Relaxed structures: P63/mmc NbSe2(0001) on I-42d AgAlSe2(103)

12 cells of NbSe2(0001) on 2 of AgAlSe2(103), with [1-100] along [010]; the film is strained by +0.8% and −0.5% in the plane and −0.1% along its normal. The learned potential PET-MAD placed the film on the substrate, for up to three pairs of terminations. DFT then relaxed up to 6 Å on each side of the interface, with the rest of the substrate held and the rest of the film rigid, and the same atoms of each slab alone.

The interface (24 Ag, 24 Al, 24 Nb and 96 Se atoms), relaxed in r2SCAN+rVV10:
168
Lattice="5.9761 0 0 0 20.969 0 0 0 43.2" pbc="T T F"
Se 0.95 7.962 6.995
Se 3.938 18.447 6.995
Se 1.466 3.709 7.45
Se 4.454 14.194 7.45
Ag 2.786 9.402 7.782
Ag 5.774 19.886 7.782
Ag 2.403 6.085 8.103
Ag 5.391 16.57 8.103
Al 2.512 2.252 8.813
Al 5.5 12.737 8.813
Se 1.773 0.008 8.865
Se 4.761 10.492 8.865
Al 0.067 8.403 9.097
Al 3.055 18.887 9.097
Ag 0.302 4.455 9.671
Se 4.518 6.587 9.654
Ag 3.29 14.939 9.671
Se 1.53 17.072 9.654
Se 4.3 2.586 10.322
Se 1.312 13.071 10.322
Ag 5.898 0.482 10.732
Ag 2.91 10.967 10.732
Se 1.474 8.781 11.03
Se 4.462 19.266 11.03
Al 3.028 7.006 11.474
Al 0.04 17.491 11.474
Se 1.683 5.048 11.875
Se 4.671 15.533 11.875
Al 2.988 3.086 12.269
Al 0 13.57 12.269
Se 1.494 1.289 12.77
Se 4.482 11.774 12.77
Ag 0 9.605 13.044
Ag 2.988 20.09 13.044
Se 4.264 7.623 13.432
Se 1.276 18.107 13.432
Ag 0 5.64 13.819
Ag 2.988 16.125 13.819
Se 4.482 3.472 14.094
Se 1.494 13.956 14.094
Al 0 1.675 14.594
Al 2.988 12.16 14.594
Se 1.712 10.178 14.981
Se 4.7 20.662 14.981
Al 2.988 8.195 15.369
Al 0 18.68 15.369
Se 1.494 6.399 15.869
Se 4.482 16.883 15.869
Ag 2.988 4.23 16.144
Ag 0 14.715 16.144
Se 1.276 2.248 16.531
Se 4.264 12.732 16.531
Ag 2.988 0.265 16.919
Ag 0 10.75 16.919
Se 4.482 8.581 17.193
Se 1.494 19.066 17.193
Al 0 6.785 17.693
Al 2.988 17.27 17.693
Se 4.7 4.803 18.081
Se 1.712 15.287 18.081
Al 0 2.82 18.468
Al 2.988 13.305 18.468
Se 4.482 1.024 18.969
Se 1.494 11.508 18.969
Ag 2.988 9.34 19.243
Ag 0 19.824 19.243
Se 4.338 17.766 19.618
Se 1.281 7.321 19.693
Se 1.525 3.319 20.203
Ag 3.179 5.468 20.15
Ag 0.146 15.794 20.151
Se 4.465 13.707 20.28
Al 2.981 1.526 20.738
Al 5.955 11.915 20.784
Se 1.874 20.419 20.975
Se 4.795 9.863 21.174
Al 3.138 18.46 21.561
Al 0.149 7.914 21.745
Ag 5.653 4.04 21.944
Ag 2.584 14.557 22.023
Se 1.467 16.9 22.155
Se 4.46 6.287 22.303
Ag 5.686 20.729 22.258
Se 4.286 1.949 22.663
Se 1.301 12.41 22.708
Ag 2.868 10.177 22.857
Se 4.331 18.955 23.524
Se 4.698 15.254 23.61
Se 1.48 8.202 23.712
Se 1.629 4.314 23.784
Al 5.892 17.236 23.958
Al 2.877 6.252 24.127
Al 5.81 13.368 24.343
Al 2.66 2.279 24.384
Se 1.201 0.377 24.481
Se 4.112 11.741 24.685
Se 0.538 17.669 26.434
Se 3.518 5.605 26.627
Se 0.575 14.092 26.616
Se 3.509 15.93 26.57
Se 3.502 19.51 26.596
Se 3.531 2.065 26.682
Se 0.491 3.757 26.726
Se 0.516 7.237 26.742
Se 0.628 0.297 26.822
Se 3.575 8.939 26.782
Se 0.619 10.654 26.769
Se 3.641 12.315 26.946
Nb 5.491 15.968 28.188
Nb 2.614 17.696 28.206
Nb 5.457 19.367 28.2
Nb 2.485 3.825 28.333
Nb 2.578 14.298 28.306
Nb 2.69 0.215 28.37
Nb 5.509 2.08 28.393
Nb 5.563 5.494 28.383
Nb 2.472 7.245 28.412
Nb 5.606 8.94 28.464
Nb 2.516 10.562 28.483
Nb 5.712 12.416 28.462
Se 0.586 17.692 29.802
Se 0.553 0.18 29.85
Se 3.575 12.489 29.93
Se 0.59 14.321 29.927
Se 3.58 16.001 29.926
Se 3.505 2.05 29.978
Se 3.538 5.489 29.983
Se 3.574 19.392 29.958
Se 0.556 3.74 30.05
Se 0.54 7.181 30.109
Se 3.573 8.906 30.105
Se 0.564 10.697 30.152
Se 4.529 0.235 33.008
Se 1.54 1.982 33.008
Se 4.529 3.73 33.008
Se 1.54 5.477 33.008
Se 4.529 7.225 33.008
Se 1.54 8.972 33.008
Se 4.529 10.719 33.008
Se 1.54 12.467 33.008
Se 4.529 14.214 33.008
Se 1.54 15.962 33.008
Se 4.529 17.709 33.008
Se 1.54 19.456 33.008
Nb 2.533 0.236 34.654
Nb 5.521 1.984 34.654
Nb 2.533 3.731 34.654
Nb 5.521 5.478 34.654
Nb 2.533 7.226 34.654
Nb 5.521 8.973 34.654
Nb 2.533 10.721 34.654
Nb 5.521 12.468 34.654
Nb 2.533 14.215 34.654
Nb 5.521 15.963 34.654
Nb 2.533 17.71 34.654
Nb 5.521 19.458 34.654
Se 4.53 0.235 36.32
Se 1.542 1.982 36.32
Se 4.53 3.73 36.32
Se 1.542 5.477 36.32
Se 4.53 7.224 36.32
Se 1.542 8.972 36.32
Se 4.53 10.719 36.32
Se 1.542 12.467 36.32
Se 4.53 14.214 36.32
Se 1.542 15.962 36.32
Se 4.53 17.709 36.32
Se 1.542 19.456 36.32

The strained slab of P63/mmc NbSe2(0001) alone (24 Nb and 48 Se atoms), relaxed in r2SCAN+rVV10:
72
Lattice="5.9761 0 0 0 20.969 0 0 0 23.04" pbc="T T F"
Se 0.567 0.242 6.737
Se 3.555 1.99 6.737
Se 0.567 3.737 6.737
Se 3.555 5.485 6.737
Se 0.567 7.232 6.737
Se 3.555 8.979 6.737
Se 0.567 10.727 6.737
Se 3.555 12.474 6.737
Se 0.567 14.222 6.737
Se 3.555 15.969 6.737
Se 0.567 17.716 6.737
Se 3.555 19.464 6.737
Nb 2.566 0.242 8.405
Nb 5.554 1.989 8.405
Nb 2.566 3.737 8.405
Nb 5.554 5.484 8.405
Nb 2.566 7.232 8.405
Nb 5.554 8.979 8.405
Nb 2.566 10.726 8.405
Nb 5.554 12.474 8.405
Nb 2.566 14.221 8.405
Nb 5.554 15.969 8.405
Nb 2.566 17.716 8.405
Nb 5.554 19.463 8.405
Se 0.568 0.242 10.05
Se 3.556 1.99 10.05
Se 0.568 3.737 10.05
Se 3.556 5.484 10.05
Se 0.568 7.232 10.05
Se 3.556 8.979 10.05
Se 0.568 10.727 10.05
Se 3.556 12.474 10.05
Se 0.568 14.222 10.05
Se 3.556 15.969 10.05
Se 0.568 17.716 10.05
Se 3.556 19.464 10.05
Se 4.54 0.232 12.991
Se 1.552 1.98 12.991
Se 4.54 3.727 12.991
Se 1.552 5.475 12.991
Se 4.54 7.222 12.991
Se 1.552 8.97 12.991
Se 4.54 10.717 12.991
Se 1.552 12.464 12.991
Se 4.54 14.212 12.991
Se 1.552 15.959 12.991
Se 4.54 17.707 12.991
Se 1.552 19.454 12.991
Nb 2.545 0.234 14.637
Nb 5.533 1.981 14.637
Nb 2.545 3.728 14.637
Nb 5.533 5.476 14.637
Nb 2.545 7.223 14.637
Nb 5.533 8.971 14.637
Nb 2.545 10.718 14.637
Nb 5.533 12.466 14.637
Nb 2.545 14.213 14.637
Nb 5.533 15.96 14.637
Nb 2.545 17.708 14.637
Nb 5.533 19.455 14.637
Se 4.542 0.232 16.302
Se 1.554 1.98 16.302
Se 4.542 3.727 16.302
Se 1.554 5.474 16.302
Se 4.542 7.222 16.302
Se 1.554 8.969 16.302
Se 4.542 10.717 16.302
Se 1.554 12.464 16.302
Se 4.542 14.212 16.302
Se 1.554 15.959 16.302
Se 4.542 17.706 16.302
Se 1.554 19.454 16.302

The interface (24 Ag, 24 Al, 24 Nb and 96 Se atoms), relaxed in r2SCAN+rVV10:
168
Lattice="5.9761 0 0 0 20.969 0 0 0 44.8" pbc="T T F"
Se 4.338 8.94 7.051
Se 1.35 19.425 7.051
Se 4.698 5.257 8.168
Se 1.71 15.741 8.168
Al 5.397 7.537 8.416
Al 2.409 18.021 8.416
Se 4.563 1.524 9.307
Ag 3.424 9.796 9.251
Se 1.575 12.009 9.307
Ag 0.436 20.281 9.251
Al 5.64 3.574 9.482
Al 2.651 14.059 9.482
Se 1.244 7.983 9.887
Se 4.232 18.468 9.887
Ag 3.106 6.109 10.117
Ag 0.118 16.593 10.117
Se 1.685 3.844 10.609
Se 4.673 14.328 10.609
Al 3.024 1.856 11.072
Al 0.036 12.341 11.072
Se 4.653 10.432 11.492
Se 1.665 20.916 11.492
Al 0.02 8.47 11.861
Al 3.008 18.955 11.861
Se 4.483 6.664 12.347
Se 1.495 17.148 12.347
Ag 0.016 4.475 12.561
Ag 3.004 14.959 12.561
Se 4.264 2.513 13.032
Se 1.276 12.998 13.032
Ag 0 0.531 13.42
Ag 2.988 11.015 13.42
Se 1.494 8.847 13.694
Se 4.482 19.331 13.694
Al 2.988 7.05 14.195
Al 0 17.535 14.195
Se 1.712 5.068 14.582
Se 4.7 15.552 14.582
Al 2.988 3.086 14.969
Al 0 13.57 14.969
Se 1.494 1.289 15.47
Se 4.482 11.774 15.47
Ag 0 9.605 15.744
Ag 2.988 20.09 15.744
Se 4.264 7.623 16.132
Se 1.276 18.107 16.132
Ag 0 5.64 16.519
Ag 2.988 16.125 16.519
Se 4.482 3.472 16.794
Se 1.494 13.956 16.794
Al 0 1.675 17.294
Al 2.988 12.16 17.294
Se 1.712 10.178 17.681
Se 4.7 20.662 17.681
Al 2.988 8.195 18.069
Al 0 18.68 18.069
Se 1.494 6.399 18.569
Se 4.482 16.883 18.569
Ag 2.988 4.23 18.844
Ag 0 14.715 18.844
Se 1.276 2.248 19.231
Se 4.264 12.732 19.231
Ag 2.988 0.265 19.619
Ag 0 10.75 19.619
Se 4.482 8.581 19.893
Se 1.494 19.066 19.893
Al 0.011 6.781 20.384
Al 3.004 17.263 20.391
Se 4.676 4.815 20.781
Se 1.704 15.294 20.78
Al 0.012 2.841 21.171
Al 3.022 13.321 21.198
Se 4.518 0.998 21.618
Se 1.507 11.504 21.62
Ag 3.048 9.379 22.014
Ag 0.106 19.849 22.049
Se 1.283 7.345 22.341
Se 4.287 17.834 22.345
Se 1.546 3.274 22.951
Ag 3.251 5.394 22.958
Se 4.522 13.753 23.009
Ag 0.264 15.841 22.957
Al 3.086 1.472 23.479
Al 0.082 11.934 23.512
Al 5.46 7.789 23.795
Al 2.497 18.227 23.821
Se 4.666 9.982 24.003
Se 1.755 20.466 24.03
Ag 5.613 4.194 24.487
Ag 2.469 14.453 24.568
Se 4.332 6.336 25.125
Se 1.384 16.75 25.121
Se 4.187 2.189 25.387
Se 1.186 12.399 25.479
Ag 5.964 0.414 25.676
Ag 2.93 10.545 25.891
Se 0.092 3.522 28.224
Se 3.056 5.279 28.197
Se 0.088 7.031 28.185
Se 3.089 8.839 28.176
Se 0.083 10.566 28.219
Se 3.061 19.244 28.237
Se 0.095 0.026 28.3
Se 3.046 1.775 28.265
Se 3.132 12.307 28.296
Se 0.082 14.059 28.284
Se 3.086 15.762 28.274
Se 0.083 17.534 28.297
Nb 2.078 7.061 29.84
Nb 2.15 0.036 29.933
Nb 5.011 1.806 29.906
Nb 2.123 3.548 29.892
Nb 5.05 5.271 29.856
Nb 5.12 8.78 29.856
Nb 2.05 10.548 29.9
Nb 2.065 14.022 29.944
Nb 2.106 17.494 29.938
Nb 5.009 19.259 29.947
Nb 5.146 12.29 29.951
Nb 5.074 15.808 29.961
Se 0.091 0.06 31.538
Se 0.089 3.555 31.525
Se 3.078 5.32 31.529
Se 0.103 7.022 31.508
Se 3.099 8.779 31.49
Se 3.064 1.811 31.608
Se 0.095 10.498 31.579
Se 3.096 12.263 31.564
Se 0.095 14.037 31.621
Se 3.076 15.762 31.605
Se 0.101 17.543 31.601
Se 3.061 19.26 31.614
Se 4.058 0.036 34.59
Se 1.07 1.783 34.59
Se 4.058 3.531 34.59
Se 1.07 5.278 34.59
Se 4.058 7.026 34.59
Se 1.07 8.773 34.59
Se 4.058 10.52 34.59
Se 1.07 12.268 34.59
Se 4.058 14.015 34.59
Se 1.07 15.763 34.59
Se 4.058 17.51 34.59
Se 1.07 19.257 34.59
Nb 2.062 0.037 36.236
Nb 5.05 1.784 36.236
Nb 2.062 3.532 36.236
Nb 5.05 5.279 36.236
Nb 2.062 7.027 36.236
Nb 5.05 8.774 36.236
Nb 2.062 10.522 36.236
Nb 5.05 12.269 36.236
Nb 2.062 14.016 36.236
Nb 5.05 15.764 36.236
Nb 2.062 17.511 36.236
Nb 5.05 19.259 36.236
Se 4.059 0.036 37.902
Se 1.071 1.783 37.902
Se 4.059 3.531 37.902
Se 1.071 5.278 37.902
Se 4.059 7.025 37.902
Se 1.071 8.773 37.902
Se 4.059 10.52 37.902
Se 1.071 12.268 37.902
Se 4.059 14.015 37.902
Se 1.071 15.762 37.902
Se 4.059 17.51 37.902
Se 1.071 19.257 37.902
